Relaxed point defects in MgNi4Sn (F-43m)

Each is one defect in a periodic cell, named by the atoms that it adds and removes. Nearby atoms may have rearranged, and its site needn't be the most stable one. Unless it was free, the lattice is the bulk crystal's, which may come from another functional.

One interstitial C atom (CMg8Ni32Sn8), relaxed in r2SCAN with the lattice free:
49
Lattice="0 -6.7929 -6.7929 -0.0889 -6.7942 6.7942 -6.8559 -0.0438 -6.7491" pbc="T T T"
Ni -6.022 -7.733 -10.968
Ni -5.937 -5.995 -9.331
Sn -5.165 -8.541 -8.465
Ni -6.136 -11.007 -7.679
Ni -2.58 -7.667 -7.641
Ni -4.258 -5.969 -7.625
Ni -5.937 -4.263 -7.599
Mg -6.894 -6.808 -6.786
Mg -0.168 -6.837 -6.757
Mg -3.426 -3.432 -6.768
Ni -6.035 -9.347 -5.961
Ni -4.301 -7.659 -5.935
Ni -2.58 -5.953 -5.928
Ni -6.022 -2.626 -5.861
Sn -1.767 -8.519 -5.076
Sn -5.165 -5.129 -5.053
Sn -5.273 -11.939 -5.045
Ni -2.622 -11.04 -4.264
Ni -0.818 -5.936 -4.289
Ni -2.549 -4.241 -4.256
Ni -4.334 -9.352 -4.242
Ni -6.035 -7.633 -4.247
Ni -4.393 -2.74 -4.061
Mg -6.836 -10.059 -3.536
Mg -0.065 -10.193 -3.402
Mg -3.428 -6.816 -3.365
Mg -3.426 -0.033 -3.369
Ni -2.622 -9.331 -2.554
Ni -0.891 -7.623 -2.558
Ni -6.136 -5.915 -2.587
Ni -2.549 -2.545 -2.56
Ni -4.326 -11.053 -2.541
Ni -4.069 -4.506 -2.295
Sn -1.344 -4.855 -1.946
Sn -1.806 -11.867 -1.728
Sn -5.273 -8.549 -1.655
C -3.153 -5.736 -1.065
Ni -2.738 -7.586 -0.92
Ni -0.818 -2.512 -0.865
Ni -0.978 -9.254 -0.813
Ni -4.807 -6.168 -0.633
Mg -3.428 -3.437 0.015
Ni -0.945 -11.009 0.813
Ni -2.738 -5.881 0.785
Ni -0.891 -4.243 0.822
Ni -4.338 -7.822 1.021
Sn -1.832 -8.443 1.642
Ni -0.978 -5.988 2.453
Ni -0.945 -7.614 4.208
